Relaxed structures from a DFT study of an adlayer of SiH on Si-terminated Mo3Si(110)

They can include metastable forms and reference structures, such as a clean host or a free molecule. Learned potentials proposed many of the starting structures, and made any amorphous part.

A slab (HMo48Si25), relaxed in rev-vdW-DF2 with the first 32 atoms held:
74
Lattice="11.9807 0 0 -3.9936 11.2955 0 0 0 25" pbc="T T F"
Si 5.99 0 6
Si 9.984 1.412 6
Si 1.997 2.824 6
Si 5.99 4.236 6
Si -1.997 5.648 6
Si 1.997 7.06 6
Si 5.99 8.472 6
Si -1.997 9.884 6
Mo 0.499 0.706 6.865
Mo 3.494 0.706 6.865
Mo -0.499 3.53 6.865
Mo 8.486 3.53 6.865
Mo 4.493 6.354 6.865
Mo 7.488 6.354 6.865
Mo 0.499 9.178 6.865
Mo 3.494 9.178 6.865
Mo 7.987 0.706 7.729
Mo 5.99 2.118 7.729
Mo 3.994 3.53 7.729
Mo 1.997 4.942 7.729
Mo 0 6.354 7.729
Mo -1.997 7.766 7.729
Mo 7.987 9.178 7.729
Mo 5.99 10.589 7.729
Mo 1.498 2.118 8.594
Mo 10.483 2.118 8.594
Mo 6.489 4.942 8.594
Mo 9.485 4.942 8.594
Mo 2.496 7.766 8.594
Mo 5.491 7.766 8.594
Mo -1.498 10.589 8.594
Mo 1.498 10.589 8.594
Si 0.009 0.003 9.422
Si 3.985 1.398 9.435
Si 7.997 2.834 9.436
Si -0.01 4.225 9.436
Si 4.002 5.662 9.435
Si 7.979 7.056 9.422
Si 0.005 8.485 9.439
Si 3.989 9.87 9.439
Mo 9.432 0.62 10.322
Mo 6.552 0.789 10.318
Mo 5.429 3.441 10.318
Mo 2.558 3.619 10.318
Mo 1.436 6.271 10.318
Mo -1.445 6.439 10.322
Mo -2.55 9.097 10.339
Mo 6.544 9.258 10.339
Mo 1.997 0.706 11.144
Mo 5.991 6.353 11.144
Mo 0.004 2.131 11.159
Mo 9.984 3.53 11.156
Mo 7.983 4.929 11.159
Mo 3.985 7.756 11.156
Mo 1.997 9.178 11.161
Mo 0.009 10.599 11.156
Mo 4.447 2.056 12.11
Mo 7.539 2.178 12.108
Mo 0.449 4.881 12.108
Mo 3.541 5.003 12.11
Mo 8.391 7.606 12.109
Mo -0.44 7.83 12.103
Mo 4.434 10.525 12.103
Mo 7.584 10.748 12.108
Si 6.038 0.067 12.69
Si 9.94 1.36 12.705
Si 2.045 2.889 12.684
Si 5.943 4.171 12.684
Si -1.951 5.699 12.705
Si 1.95 6.992 12.69
Si 5.997 8.529 12.721
Si -2.003 9.825 12.721
Si 7.988 9.177 14.03
H 7.987 9.179 15.525

A slab (HMo48Si25), relaxed in rev-vdW-DF2 with the first 32 atoms held:
74
Lattice="11.9807 0 0 -3.9936 11.2955 0 0 0 25" pbc="T T F"
Si 5.99 0 6
Si 9.984 1.412 6
Si 1.997 2.824 6
Si 5.99 4.236 6
Si -1.997 5.648 6
Si 1.997 7.06 6
Si 5.99 8.472 6
Si -1.997 9.884 6
Mo 0.499 0.706 6.865
Mo 3.494 0.706 6.865
Mo -0.499 3.53 6.865
Mo 8.486 3.53 6.865
Mo 4.493 6.354 6.865
Mo 7.488 6.354 6.865
Mo 0.499 9.178 6.865
Mo 3.494 9.178 6.865
Mo 7.987 0.706 7.729
Mo 5.99 2.118 7.729
Mo 3.994 3.53 7.729
Mo 1.997 4.942 7.729
Mo 0 6.354 7.729
Mo -1.997 7.766 7.729
Mo 7.987 9.178 7.729
Mo 5.99 10.589 7.729
Mo 1.498 2.118 8.594
Mo 10.483 2.118 8.594
Mo 6.489 4.942 8.594
Mo 9.485 4.942 8.594
Mo 2.496 7.766 8.594
Mo 5.491 7.766 8.594
Mo -1.498 10.589 8.594
Mo 1.498 10.589 8.594
Si 0.013 0.014 9.436
Si 3.984 1.405 9.433
Si 7.995 2.835 9.426
Si -0.003 4.22 9.439
Si 4.003 5.665 9.436
Si 7.973 7.052 9.439
Si 3.992 9.873 9.431
Si 0.021 8.501 9.461
Mo 9.44 0.619 10.318
Mo 6.555 0.798 10.331
Mo 5.424 3.458 10.318
Mo 2.558 3.619 10.318
Mo 1.429 6.285 10.335
Mo -1.46 6.407 10.272
Mo -2.539 9.09 10.334
Mo 6.553 9.266 10.318
Mo 1.993 0.723 11.159
Mo -0.001 2.124 11.165
Mo 9.979 3.52 11.156
Mo 7.979 4.933 11.157
Mo 5.997 6.354 11.165
Mo 4.013 7.767 11.158
Mo 2.043 9.196 11.164
Mo 0.003 10.635 11.168
Mo 4.444 2.089 12.106
Mo 7.559 2.218 12.091
Mo 0.438 4.865 12.09
Mo 3.539 5.012 12.115
Mo 8.434 7.683 12.089
Mo -0.483 7.79 12.078
Mo 4.483 10.534 12.106
Mo 7.539 10.656 12.115
Si 6.077 0.123 12.712
Si 9.947 1.349 12.697
Si 2.039 2.9 12.693
Si 5.942 4.179 12.697
Si -1.968 5.689 12.671
Si 1.952 6.992 12.718
Si 6.048 8.536 12.694
Si -2.049 9.817 12.716
Si 0.709 9.441 13.43
H 0.974 9.808 14.859

A slab (HMo48Si25), relaxed in rev-vdW-DF2 with the first 32 atoms held:
74
Lattice="11.9807 0 0 -3.9936 11.2955 0 0 0 25" pbc="T T F"
Si 5.99 0 6
Si 9.984 1.412 6
Si 1.997 2.824 6
Si 5.99 4.236 6
Si -1.997 5.648 6
Si 1.997 7.06 6
Si 5.99 8.472 6
Si -1.997 9.884 6
Mo 0.499 0.706 6.865
Mo 3.494 0.706 6.865
Mo -0.499 3.53 6.865
Mo 8.486 3.53 6.865
Mo 4.493 6.354 6.865
Mo 7.488 6.354 6.865
Mo 0.499 9.178 6.865
Mo 3.494 9.178 6.865
Mo 7.987 0.706 7.729
Mo 5.99 2.118 7.729
Mo 3.994 3.53 7.729
Mo 1.997 4.942 7.729
Mo 0 6.354 7.729
Mo -1.997 7.766 7.729
Mo 7.987 9.178 7.729
Mo 5.99 10.589 7.729
Mo 1.498 2.118 8.594
Mo 10.483 2.118 8.594
Mo 6.489 4.942 8.594
Mo 9.485 4.942 8.594
Mo 2.496 7.766 8.594
Mo 5.491 7.766 8.594
Mo -1.498 10.589 8.594
Mo 1.498 10.589 8.594
Si 0.008 0.012 9.428
Si 7.991 2.838 9.44
Si -0.004 4.224 9.437
Si 3.997 5.656 9.433
Si 7.979 7.05 9.434
Si 0.015 8.482 9.439
Si 3.983 9.872 9.439
Si 3.991 1.419 9.451
Mo 9.421 0.619 10.318
Mo 6.539 0.791 10.311
Mo 5.43 3.475 10.345
Mo 2.555 3.614 10.312
Mo 1.455 6.265 10.321
Mo -1.434 6.44 10.316
Mo -2.555 9.092 10.319
Mo 6.55 9.265 10.318
Mo 1.995 0.7 11.15
Mo -0.006 2.106 11.149
Mo 8.006 4.961 11.148
Mo 5.995 6.362 11.148
Mo 9.987 3.529 11.156
Mo 3.998 7.77 11.164
Mo 2.001 9.181 11.165
Mo -0.003 10.579 11.165
Mo 4.389 2.029 12.126
Mo 7.549 2.18 12.076
Mo 0.45 4.859 12.095
Mo 8.445 7.703 12.108
Mo -0.45 7.819 12.113
Mo 4.442 10.528 12.112
Mo 7.535 10.652 12.106
Mo 3.583 5.046 12.176
Si 6.026 0.079 12.695
Si 9.941 1.345 12.688
Si 2.015 2.888 12.678
Si 6.044 4.209 12.733
Si -1.942 5.711 12.687
Si 1.955 6.99 12.697
Si 6.038 8.538 12.686
Si -2.039 9.818 12.689
H 3.535 4.868 14.033
Si 4.401 3.455 14.299

A slab (HMo48Si25), relaxed in rev-vdW-DF2 with the first 32 atoms held:
74
Lattice="11.9807 0 0 -3.9936 11.2955 0 0 0 25" pbc="T T F"
Si 5.99 0 6
Si 9.984 1.412 6
Si 1.997 2.824 6
Si 5.99 4.236 6
Si -1.997 5.648 6
Si 1.997 7.06 6
Si 5.99 8.472 6
Si -1.997 9.884 6
Mo 0.499 0.706 6.865
Mo 3.494 0.706 6.865
Mo -0.499 3.53 6.865
Mo 8.486 3.53 6.865
Mo 4.493 6.354 6.865
Mo 7.488 6.354 6.865
Mo 0.499 9.178 6.865
Mo 3.494 9.178 6.865
Mo 7.987 0.706 7.729
Mo 5.99 2.118 7.729
Mo 3.994 3.53 7.729
Mo 1.997 4.942 7.729
Mo 0 6.354 7.729
Mo -1.997 7.766 7.729
Mo 7.987 9.178 7.729
Mo 5.99 10.589 7.729
Mo 1.498 2.118 8.594
Mo 10.483 2.118 8.594
Mo 6.489 4.942 8.594
Mo 9.485 4.942 8.594
Mo 2.496 7.766 8.594
Mo 5.491 7.766 8.594
Mo -1.498 10.589 8.594
Mo 1.498 10.589 8.594
Si 0.019 0.005 9.441
Si 3.981 1.406 9.429
Si 7.99 2.828 9.432
Si -0.008 4.227 9.441
Si 3.992 5.667 9.441
Si 7.981 7.049 9.441
Si 0.006 8.481 9.445
Si 3.992 9.87 9.428
Mo 9.436 0.617 10.309
Mo 6.544 0.783 10.349
Mo 5.423 3.455 10.309
Mo 2.553 3.62 10.316
Mo 1.4 6.311 10.337
Mo -1.444 6.431 10.292
Mo -2.505 9.072 10.337
Mo 6.556 9.261 10.316
Mo 2.012 9.193 11.121
Mo 0.009 10.608 11.124
Mo 2 0.712 11.16
Mo -0.003 2.113 11.165
Mo 9.974 3.516 11.157
Mo 7.977 4.928 11.156
Mo 5.987 6.349 11.165
Mo 3.998 7.771 11.159
Mo 4.451 2.073 12.094
Mo 7.541 2.194 12.093
Mo 0.433 4.857 12.08
Mo 3.536 5 12.115
Mo 8.427 7.675 12.08
Mo 4.464 10.536 12.094
Mo 7.528 10.648 12.115
Mo -0.431 7.864 12.327
Si 9.94 1.344 12.691
Si 2.043 2.887 12.688
Si 5.94 4.172 12.691
Si -1.957 5.705 12.664
Si 1.985 6.977 12.705
Si 6.033 8.536 12.688
Si -2.074 9.843 12.705
Si 6.041 0.073 12.78
Si 0.794 9.568 13.623
H -0.652 7.561 13.996

A slab (HMo48Si25), relaxed in rev-vdW-DF2 with the first 32 atoms held:
74
Lattice="11.9807 0 0 -3.9936 11.2955 0 0 0 25" pbc="T T F"
Si 5.99 0 6
Si 9.984 1.412 6
Si 1.997 2.824 6
Si 5.99 4.236 6
Si -1.997 5.648 6
Si 1.997 7.06 6
Si 5.99 8.472 6
Si -1.997 9.884 6
Mo 0.499 0.706 6.865
Mo 3.494 0.706 6.865
Mo -0.499 3.53 6.865
Mo 8.486 3.53 6.865
Mo 4.493 6.354 6.865
Mo 7.488 6.354 6.865
Mo 0.499 9.178 6.865
Mo 3.494 9.178 6.865
Mo 7.987 0.706 7.729
Mo 5.99 2.118 7.729
Mo 3.994 3.53 7.729
Mo 1.997 4.942 7.729
Mo 0 6.354 7.729
Mo -1.997 7.766 7.729
Mo 7.987 9.178 7.729
Mo 5.99 10.589 7.729
Mo 1.498 2.118 8.594
Mo 10.483 2.118 8.594
Mo 6.489 4.942 8.594
Mo 9.485 4.942 8.594
Mo 2.496 7.766 8.594
Mo 5.491 7.766 8.594
Mo -1.498 10.589 8.594
Mo 1.498 10.589 8.594
Si 0.003 0.004 9.445
Si 7.992 2.836 9.439
Si -0.013 4.22 9.442
Si 3.99 5.657 9.438
Si 7.988 7.053 9.421
Si 0.014 8.484 9.439
Si 3.987 9.87 9.433
Si 3.994 1.409 9.452
Mo 9.424 0.62 10.317
Mo 6.553 0.789 10.312
Mo 2.54 3.6 10.3
Mo 1.447 6.261 10.308
Mo -1.436 6.44 10.312
Mo -2.545 9.095 10.311
Mo 5.424 3.484 10.362
Mo 6.548 9.245 10.353
Mo 8.007 4.958 11.122
Mo 6.001 6.355 11.095
Mo 3.985 7.771 11.138
Mo 1.992 0.706 11.169
Mo -0.001 2.108 11.169
Mo 9.986 3.524 11.16
Mo 1.998 9.188 11.16
Mo -0.002 10.595 11.162
Mo 4.442 2.055 12.099
Mo 7.541 2.168 12.1
Mo 0.442 4.873 12.091
Mo 3.558 5.097 12.122
Mo 8.451 7.714 12.083
Mo -0.467 7.829 12.107
Mo 4.456 10.515 12.104
Mo 7.528 10.641 12.108
Si 6.039 0.067 12.685
Si 9.939 1.341 12.694
Si 2.057 2.92 12.684
Si -1.96 5.709 12.683
Si 1.908 7.011 12.668
Si -2.041 9.819 12.691
Si 6.033 4.161 12.778
Si 6.004 8.467 12.781
Si 5.505 6.245 13.783
H 3.905 5.792 13.884

A slab (H4Mo48Si28), relaxed in rev-vdW-DF2 with the first 32 atoms held:
80
Lattice="11.9807 0 0 -3.9936 11.2955 0 0 0 25" pbc="T T F"
Si 5.99 0 6
Si 9.984 1.412 6
Si 1.997 2.824 6
Si 5.99 4.236 6
Si -1.997 5.648 6
Si 1.997 7.06 6
Si 5.99 8.472 6
Si -1.997 9.884 6
Mo 0.499 0.706 6.865
Mo 3.494 0.706 6.865
Mo -0.499 3.53 6.865
Mo 8.486 3.53 6.865
Mo 4.493 6.354 6.865
Mo 7.488 6.354 6.865
Mo 0.499 9.178 6.865
Mo 3.494 9.178 6.865
Mo 7.987 0.706 7.729
Mo 5.99 2.118 7.729
Mo 3.994 3.53 7.729
Mo 1.997 4.942 7.729
Mo 0 6.354 7.729
Mo -1.997 7.766 7.729
Mo 7.987 9.178 7.729
Mo 5.99 10.589 7.729
Mo 1.498 2.118 8.594
Mo 10.483 2.118 8.594
Mo 6.489 4.942 8.594
Mo 9.485 4.942 8.594
Mo 2.496 7.766 8.594
Mo 5.491 7.766 8.594
Mo -1.498 10.589 8.594
Mo 1.498 10.589 8.594
Si 3.989 1.422 9.416
Si 7.989 2.833 9.429
Si 0.004 4.236 9.433
Si 3.986 5.644 9.418
Si 7.995 7.064 9.418
Si -0.004 8.471 9.433
Si 3.992 9.874 9.429
Si -3.989 11.286 9.416
Mo 9.437 0.608 10.319
Mo 6.538 0.804 10.319
Mo 5.423 3.458 10.34
Mo 1.439 6.287 10.342
Mo -1.439 6.421 10.342
Mo 6.558 9.249 10.34
Mo 2.551 3.617 10.354
Mo -2.551 9.091 10.354
Mo 1.997 0.706 11.112
Mo -0.017 2.099 11.134
Mo 9.968 3.503 11.149
Mo 7.993 4.94 11.139
Mo 5.99 6.354 11.129
Mo 3.987 7.767 11.139
Mo 2.013 9.204 11.149
Mo 0.017 10.608 11.134
Mo 4.372 1.988 12.134
Mo 7.557 2.187 12.106
Mo 0.409 4.776 12.131
Mo -0.409 7.931 12.132
Mo 4.424 10.52 12.107
Mo 7.609 10.719 12.134
Mo 3.623 5.143 12.153
Mo 8.357 7.565 12.153
Si 6.035 0.083 12.708
Si 9.939 1.329 12.708
Si 1.973 2.792 12.74
Si 6 4.184 12.714
Si -1.93 5.649 12.731
Si 1.93 7.058 12.73
Si 5.981 8.523 12.714
Si -1.973 9.915 12.74
Si 4.044 3.482 14.094
Si 1.919 4.96 14.096
Si -1.92 7.747 14.095
Si 7.936 9.225 14.094
H 4.324 3.535 15.563
H 1.873 5.242 15.566
H -1.874 7.466 15.566
H 7.656 9.172 15.563

A slab (H4Mo48Si28), relaxed in rev-vdW-DF2 with the first 32 atoms held:
80
Lattice="11.9807 0 0 -3.9936 11.2955 0 0 0 25" pbc="T T F"
Si 5.99 0 6
Si 9.984 1.412 6
Si 1.997 2.824 6
Si 5.99 4.236 6
Si -1.997 5.648 6
Si 1.997 7.06 6
Si 5.99 8.472 6
Si -1.997 9.884 6
Mo 0.499 0.706 6.865
Mo 3.494 0.706 6.865
Mo -0.499 3.53 6.865
Mo 8.486 3.53 6.865
Mo 4.493 6.354 6.865
Mo 7.488 6.354 6.865
Mo 0.499 9.178 6.865
Mo 3.494 9.178 6.865
Mo 7.987 0.706 7.729
Mo 5.99 2.118 7.729
Mo 3.994 3.53 7.729
Mo 1.997 4.942 7.729
Mo 0 6.354 7.729
Mo -1.997 7.766 7.729
Mo 7.987 9.178 7.729
Mo 5.99 10.589 7.729
Mo 1.498 2.118 8.594
Mo 10.483 2.118 8.594
Mo 6.489 4.942 8.594
Mo 9.485 4.942 8.594
Mo 2.496 7.766 8.594
Mo 5.491 7.766 8.594
Mo -1.498 10.589 8.594
Mo 1.498 10.589 8.594
Si 3.997 1.407 9.42
Si 8 2.817 9.415
Si -0.006 4.237 9.42
Si 3.995 5.65 9.414
Si 7.983 7.074 9.43
Si -0.01 8.482 9.415
Si 4.009 9.885 9.431
Si 7.982 11.288 9.443
Mo 6.567 0.772 10.332
Mo 5.448 3.431 10.316
Mo 2.56 3.62 10.315
Mo 1.419 6.28 10.316
Mo -1.46 6.449 10.332
Mo 9.45 0.607 10.376
Mo -2.579 9.112 10.376
Mo 6.543 9.253 10.381
Mo 2.018 0.738 11.139
Mo 0.023 2.15 11.139
Mo 9.99 3.54 11.116
Mo 7.978 4.936 11.144
Mo 5.962 6.318 11.136
Mo 3.969 7.727 11.136
Mo 1.994 9.167 11.144
Mo 0.007 10.599 11.116
Mo 4.432 2.045 12.097
Mo 7.607 2.269 12.111
Mo 0.451 4.859 12.097
Mo 3.537 5.001 12.116
Mo -0.396 7.929 12.112
Mo 8.341 7.571 12.188
Mo 4.358 10.388 12.189
Mo 7.605 10.755 12.236
Si 5.967 0.048 12.706
Si 10.009 1.493 12.75
Si 2.048 2.896 12.7
Si 5.943 4.163 12.701
Si -1.944 5.642 12.706
Si 1.944 6.99 12.701
Si 5.954 8.421 12.746
Si -1.929 9.934 12.748
Si 7.828 0.829 14.088
Si -1.829 7.657 14.088
Si 8.134 9.17 14.123
Si 5.934 10.724 14.123
H 7.549 0.742 15.557
H -1.819 7.363 15.557
H 7.974 9.174 15.609
H 5.989 10.575 15.609

A slab (H4Mo48Si28), relaxed in rev-vdW-DF2 with the first 32 atoms held:
80
Lattice="11.9807 0 0 -3.9936 11.2955 0 0 0 25" pbc="T T F"
Si 5.99 0 6
Si 9.984 1.412 6
Si 1.997 2.824 6
Si 5.99 4.236 6
Si -1.997 5.648 6
Si 1.997 7.06 6
Si 5.99 8.472 6
Si -1.997 9.884 6
Mo 0.499 0.706 6.865
Mo 3.494 0.706 6.865
Mo -0.499 3.53 6.865
Mo 8.486 3.53 6.865
Mo 4.493 6.354 6.865
Mo 7.488 6.354 6.865
Mo 0.499 9.178 6.865
Mo 3.494 9.178 6.865
Mo 7.987 0.706 7.729
Mo 5.99 2.118 7.729
Mo 3.994 3.53 7.729
Mo 1.997 4.942 7.729
Mo 0 6.354 7.729
Mo -1.997 7.766 7.729
Mo 7.987 9.178 7.729
Mo 5.99 10.589 7.729
Mo 1.498 2.118 8.594
Mo 10.483 2.118 8.594
Mo 6.489 4.942 8.594
Mo 9.485 4.942 8.594
Mo 2.496 7.766 8.594
Mo 5.491 7.766 8.594
Mo -1.498 10.589 8.594
Mo 1.498 10.589 8.594
Si 3.998 1.411 9.416
Si 7.994 2.815 9.428
Si 0.001 4.234 9.42
Si 3.998 5.641 9.409
Si 7.972 7.065 9.425
Si -0.002 8.48 9.427
Si 4.002 9.889 9.432
Si 7.979 11.294 9.43
Mo 6.558 0.767 10.346
Mo 5.457 3.439 10.338
Mo 2.557 3.61 10.335
Mo 1.44 6.267 10.32
Mo -1.457 6.453 10.317
Mo -2.576 9.109 10.343
Mo 9.443 0.619 10.368
Mo 6.532 9.268 10.371
Mo 2.006 0.721 11.127
Mo 0.015 2.147 11.135
Mo 10.003 3.559 11.131
Mo 5.971 6.322 11.124
Mo 3.974 7.742 11.136
Mo 1.989 9.163 11.142
Mo -0.002 10.578 11.128
Mo 7.997 4.949 11.154
Mo 4.388 1.954 12.106
Mo 7.624 2.263 12.129
Mo 0.43 4.891 12.108
Mo 3.587 5.085 12.117
Mo 8.362 7.618 12.134
Mo -0.433 7.837 12.097
Mo 4.369 10.401 12.197
Mo 7.607 10.784 12.194
Si 5.962 0.021 12.727
Si 10.004 1.462 12.745
Si 2.003 2.896 12.724
Si 5.98 4.152 12.74
Si -1.952 5.726 12.709
Si 1.947 7 12.71
Si 5.972 8.417 12.744
Si -1.966 9.858 12.709
Si 3.978 3.503 14.041
Si 7.821 0.799 14.089
Si 8.18 9.104 14.084
Si 5.99 10.586 14.115
H 3.957 3.514 15.537
H 7.624 0.708 15.571
H 8.363 9.194 15.566
H 5.993 10.58 15.611

A slab (H4Mo48Si28), relaxed in rev-vdW-DF2 with the first 32 atoms held:
80
Lattice="11.9807 0 0 -3.9936 11.2955 0 0 0 25" pbc="T T F"
Si 5.99 0 6
Si 9.984 1.412 6
Si 1.997 2.824 6
Si 5.99 4.236 6
Si -1.997 5.648 6
Si 1.997 7.06 6
Si 5.99 8.472 6
Si -1.997 9.884 6
Mo 0.499 0.706 6.865
Mo 3.494 0.706 6.865
Mo -0.499 3.53 6.865
Mo 8.486 3.53 6.865
Mo 4.493 6.354 6.865
Mo 7.488 6.354 6.865
Mo 0.499 9.178 6.865
Mo 3.494 9.178 6.865
Mo 7.987 0.706 7.729
Mo 5.99 2.118 7.729
Mo 3.994 3.53 7.729
Mo 1.997 4.942 7.729
Mo 0 6.354 7.729
Mo -1.997 7.766 7.729
Mo 7.987 9.178 7.729
Mo 5.99 10.589 7.729
Mo 1.498 2.118 8.594
Mo 10.483 2.118 8.594
Mo 6.489 4.942 8.594
Mo 9.485 4.942 8.594
Mo 2.496 7.766 8.594
Mo 5.491 7.766 8.594
Mo -1.498 10.589 8.594
Mo 1.498 10.589 8.594
Si 3.996 1.416 9.409
Si 7.993 2.825 9.432
Si -0.006 4.235 9.432
Si 3.991 5.644 9.409
Si 7.986 7.068 9.431
Si -0.011 8.481 9.426
Si 4.005 9.875 9.426
Si 7.988 11.288 9.431
Mo 9.449 0.613 10.342
Mo 6.562 0.772 10.32
Mo 5.439 3.445 10.337
Mo 2.548 3.614 10.337
Mo 1.425 6.287 10.32
Mo -1.462 6.447 10.342
Mo -2.568 9.106 10.368
Mo 6.561 9.249 10.368
Mo 2.026 0.739 11.124
Mo 0.003 2.118 11.139
Mo 9.984 3.53 11.126
Mo 7.984 4.941 11.139
Mo 5.962 6.32 11.124
Mo 3.975 7.754 11.131
Mo 0.018 10.601 11.131
Mo 1.997 9.178 11.156
Mo 4.408 1.959 12.109
Mo 7.559 2.208 12.084
Mo 0.429 4.852 12.084
Mo 3.579 5.101 12.109
Mo -0.397 7.926 12.131
Mo 4.39 10.43 12.132
Mo 8.343 7.588 12.194
Mo 7.631 10.767 12.195
Si 6.045 0.06 12.724
Si 9.945 1.429 12.715
Si 2.009 2.893 12.734
Si 5.978 4.167 12.734
Si -1.958 5.63 12.716
Si 1.942 7 12.724
Si 5.948 8.438 12.741
Si -1.954 9.917 12.741
Si 3.994 3.53 14.037
Si -1.858 7.624 14.086
Si 7.987 9.177 14.115
Si 5.854 10.731 14.087
H 3.993 3.529 15.532
H -1.887 7.412 15.568
H 7.985 9.178 15.612
H 5.882 10.943 15.568

A slab (H8Mo48Si32), relaxed in rev-vdW-DF2 with the first 32 atoms held:
88
Lattice="11.9807 0 0 -3.9936 11.2955 0 0 0 25" pbc="T T F"
Si 5.99 0 6
Si 9.984 1.412 6
Si 1.997 2.824 6
Si 5.99 4.236 6
Si -1.997 5.648 6
Si 1.997 7.06 6
Si 5.99 8.472 6
Si -1.997 9.884 6
Mo 0.499 0.706 6.865
Mo 3.494 0.706 6.865
Mo -0.499 3.53 6.865
Mo 8.486 3.53 6.865
Mo 4.493 6.354 6.865
Mo 7.488 6.354 6.865
Mo 0.499 9.178 6.865
Mo 3.494 9.178 6.865
Mo 7.987 0.706 7.729
Mo 5.99 2.118 7.729
Mo 3.994 3.53 7.729
Mo 1.997 4.942 7.729
Mo 0 6.354 7.729
Mo -1.997 7.766 7.729
Mo 7.987 9.178 7.729
Mo 5.99 10.589 7.729
Mo 1.498 2.118 8.594
Mo 10.483 2.118 8.594
Mo 6.489 4.942 8.594
Mo 9.485 4.942 8.594
Mo 2.496 7.766 8.594
Mo 5.491 7.766 8.594
Mo -1.498 10.589 8.594
Mo 1.498 10.589 8.594
Si 4.007 1.43 9.414
Si 7.974 2.805 9.414
Si 0.013 4.254 9.414
Si 3.981 5.629 9.414
Si 8 7.078 9.414
Si -0.013 8.453 9.414
Si 4.007 9.902 9.414
Si 7.974 11.277 9.414
Mo 9.428 0.626 10.371
Mo 6.546 0.785 10.371
Mo 5.435 3.45 10.371
Mo 2.552 3.609 10.371
Mo 1.442 6.274 10.371
Mo -1.441 6.433 10.371
Mo -2.552 9.098 10.371
Mo 6.546 9.257 10.371
Mo 1.997 0.706 11.092
Mo 0 2.118 11.092
Mo 9.984 3.53 11.092
Mo 7.987 4.942 11.092
Mo 5.99 6.354 11.092
Mo 3.994 7.765 11.092
Mo 1.997 9.178 11.092
Mo 0 10.589 11.092
Mo 4.358 1.927 12.187
Mo 7.623 2.309 12.187
Mo 0.365 4.751 12.187
Mo 3.63 5.133 12.188
Mo 8.352 7.575 12.187
Mo -0.364 7.956 12.187
Mo 4.358 10.399 12.187
Mo 7.623 10.78 12.187
Si 10.042 1.494 12.746
Si 1.938 2.741 12.746
Si 6.048 4.318 12.746
Si 9.925 5.565 12.747
Si 2.055 7.142 12.746
Si 5.931 8.389 12.747
Si -1.939 9.966 12.746
Si 1.938 11.213 12.746
Si 7.983 0.703 14.073
Si 5.991 2.12 14.073
Si 3.99 3.527 14.073
Si 1.997 4.942 14.073
Si -0.003 6.351 14.073
Si -1.996 7.766 14.073
Si 7.984 9.175 14.073
Si 5.991 10.59 14.073
H 7.987 0.702 15.566
H 5.993 2.122 15.566
H 3.993 3.527 15.566
H 1.998 4.944 15.566
H -0.001 6.351 15.566
H -1.996 7.769 15.566
H 7.987 9.174 15.566
H 5.992 10.592 15.566

A slab (H8Mo48Si32), relaxed in rev-vdW-DF2 with the first 32 atoms held:
88
Lattice="11.9807 0 0 -3.9936 11.2955 0 0 0 25" pbc="T T F"
Si 5.99 0 6
Si 9.984 1.412 6
Si 1.997 2.824 6
Si 5.99 4.236 6
Si -1.997 5.648 6
Si 1.997 7.06 6
Si 5.99 8.472 6
Si -1.997 9.884 6
Mo 0.499 0.706 6.865
Mo 3.494 0.706 6.865
Mo -0.499 3.53 6.865
Mo 8.486 3.53 6.865
Mo 4.493 6.354 6.865
Mo 7.488 6.354 6.865
Mo 0.499 9.178 6.865
Mo 3.494 9.178 6.865
Mo 7.987 0.706 7.729
Mo 5.99 2.118 7.729
Mo 3.994 3.53 7.729
Mo 1.997 4.942 7.729
Mo 0 6.354 7.729
Mo -1.997 7.766 7.729
Mo 7.987 9.178 7.729
Mo 5.99 10.589 7.729
Mo 1.498 2.118 8.594
Mo 10.483 2.118 8.594
Mo 6.489 4.942 8.594
Mo 9.485 4.942 8.594
Mo 2.496 7.766 8.594
Mo 5.491 7.766 8.594
Mo -1.498 10.589 8.594
Mo 1.498 10.589 8.594
Si 0.001 0.014 9.433
Si 4.005 1.433 9.416
Si 7.981 2.808 9.42
Si 0.018 4.241 9.427
Si 3.979 5.627 9.424
Si 8.007 7.064 9.405
Si -0.012 8.448 9.415
Si 3.998 9.917 9.411
Mo -2.556 9.13 10.346
Mo 6.53 9.215 10.279
Mo 9.421 0.626 10.38
Mo 6.534 0.788 10.367
Mo 5.449 3.446 10.376
Mo 2.556 3.615 10.408
Mo 1.437 6.287 10.37
Mo -1.429 6.42 10.368
Mo 2.044 0.715 11.122
Mo -0.003 2.128 11.139
Mo 9.992 3.541 11.106
Mo 7.984 4.934 11.099
Mo 6.005 6.362 11.099
Mo 3.999 7.775 11.097
Mo 2.005 9.178 11.095
Mo 0.029 10.594 11.08
Mo 8.372 7.613 12.091
Mo 7.495 10.741 12.11
Mo 4.388 1.96 12.198
Mo 7.624 2.255 12.207
Mo 0.377 4.821 12.223
Mo 3.669 5.198 12.187
Mo -0.377 7.955 12.174
Mo 4.342 10.368 12.182
Si 2.027 7.163 12.749
Si 6.026 8.454 12.702
Si -1.998 9.855 12.707
Si 10.034 1.504 12.75
Si 1.978 2.835 12.773
Si 6.062 4.305 12.752
Si 9.887 5.594 12.757
Si 1.96 11.226 12.75
Si 1.096 0.626 13.532
Si 8.165 0.676 14.121
Si 6.023 2.127 14.095
Si 4.016 3.583 14.088
Si 2.018 5.057 14.089
Si -0.205 6.376 14.123
Si -2.212 7.811 14.09
Si 6.121 10.473 14.09
H 1.487 0.854 14.961
H 7.968 0.696 15.604
H 6.014 2.074 15.586
H 4.019 3.582 15.583
H 2.037 5.115 15.58
H -0.028 6.358 15.608
H -2.237 8.127 15.556
H 6.222 10.206 15.56
